Relaxed surfaces of CdY2Se4 (Imma)

Miller indices refer to the conventional cell with roughly a = 8.0 Å, b = 8.0 Å, c = 11.2 Å. A slab's termination, or an adsorbate's site, needn't be the most stable one. Unless it was free, the lattice is the bulk crystal's, which may come from another functional.

A (110) slab (4 Cd, 16 Se and 8 Y atoms), relaxed in r2SCAN+rVV10 with the first 14 atoms held:
28
Lattice="8.0337 0 0 -0.3307 8.0269 0 0 0 24.0794" pbc="T T F"
Se 5.764 5.977 10.548
Y 8.017 0.016 10.591
Se 5.893 1.951 10.617
Se 1.907 2.081 10.633
Cd 3.835 4.029 10.591
Y 7.852 4.029 10.591
Se 1.777 6.107 10.565
Se -0.131 4.037 13.446
Se 3.934 0.024 13.531
Y 1.901 2.03 13.489
Y 5.918 2.03 13.489
Se 3.897 4.073 13.515
Cd 1.736 6.044 13.489
Se 7.608 8.014 13.463
Se 3.792 7.598 6.782
Se 7.834 4.015 7.73
Se 3.77 3.97 7.821
Y 5.851 5.931 7.798
Y 1.712 5.992 7.804
Se -0.258 7.95 7.813
Cd 4.216 1.481 8.436
Cd 7.208 6.319 15.644
Y 3.884 0.109 16.281
Se 1.888 2.011 16.349
Se 5.822 2.115 16.266
Y 3.784 4.002 16.275
Se 1.68 5.976 16.258
Se 5.303 6.147 17.298

A (001) slab (4 Cd, 16 Se and 8 Y atoms), relaxed in r2SCAN+rVV10 with the first 14 atoms held:
28
Lattice="8.1815 0 0 0 8.2133 0 0 0 23.7589" pbc="T T F"
Se 2.009 6.16 10.397
Se 6.173 6.16 10.397
Y 0 0 10.472
Cd 4.091 0 10.472
Se 2.009 2.053 10.546
Se 6.173 2.053 10.546
Y 0 4.107 10.472
Cd 4.091 4.107 10.472
Se 4.091 4.167 13.213
Se 4.091 8.153 13.213
Se 0 4.167 13.294
Y 2.045 6.16 13.253
Y 6.136 6.16 13.253
Se 0 8.153 13.294
Se 0 0.145 7.739
Se 4.091 0.084 7.821
Y 2.08 2.059 7.779
Y 6.102 2.059 7.779
Se 0 3.988 7.764
Se 4.091 4.034 7.814
Cd 0 1.882 14.987
Y 4.091 0.2 15.891
Y 4.091 4.006 15.895
Cd 0 5.06 15.897
Se 2.278 6.183 16.244
Se 5.903 6.183 16.244
Se 2.142 2.114 16.521
Se 6.04 2.114 16.521

A (121) slab (6 Cd, 24 Se and 12 Y atoms), relaxed in r2SCAN+rVV10 with the first 18 atoms held:
42
Lattice="8.0337 0 0 -3.537 13.3489 0 0 0 27.4992" pbc="T T F"
Se 0.171 2.329 11.943
Se 4.157 2.44 12.015
Se -1.536 9.02 12.045
Se 2.492 9.017 11.968
Y 6.281 4.172 12.878
Y 0.496 10.846 12.878
Y 4.513 10.846 12.878
Se 0.372 5.903 13.742
Se 2.528 12.672 13.711
Se 4.358 6.014 13.813
Se -1.5 12.675 13.789
Cd 4.198 1.112 14.621
Y -1.587 7.787 14.621
Cd 2.43 7.787 14.621
Se 0.502 9.56 15.429
Se 2.332 2.902 15.531
Se 6.36 2.899 15.453
Se 4.488 9.67 15.5
Cd 0.163 0.508 8.43
Se 2.175 2.086 8.362
Se 6.067 2.054 8.486
Y 0.135 3.73 9.547
Se 2.019 5.74 9.627
Y 4.038 3.835 9.656
Se 4.502 12.024 10.207
Se 6.16 5.485 10.372
Se 0.449 12.174 10.389
Cd 2.084 0.494 11.008
Y 6.031 0.52 11.024
Cd 0.577 7.237 11.316
Y -1.411 11.403 16.227
Cd 6.783 0.223 16.279
Y 0.308 4.741 16.379
Y 4.419 4.797 16.376
Se 0.734 13.121 17.129
Se -1.616 6.524 17.171
Se 2.345 6.571 17.303
Y 2.404 1.691 17.953
Se -2.986 12.922 17.973
Se 0.416 3.486 18.981
Se 4.315 3.499 19.034
Y 2.353 5.154 19.53
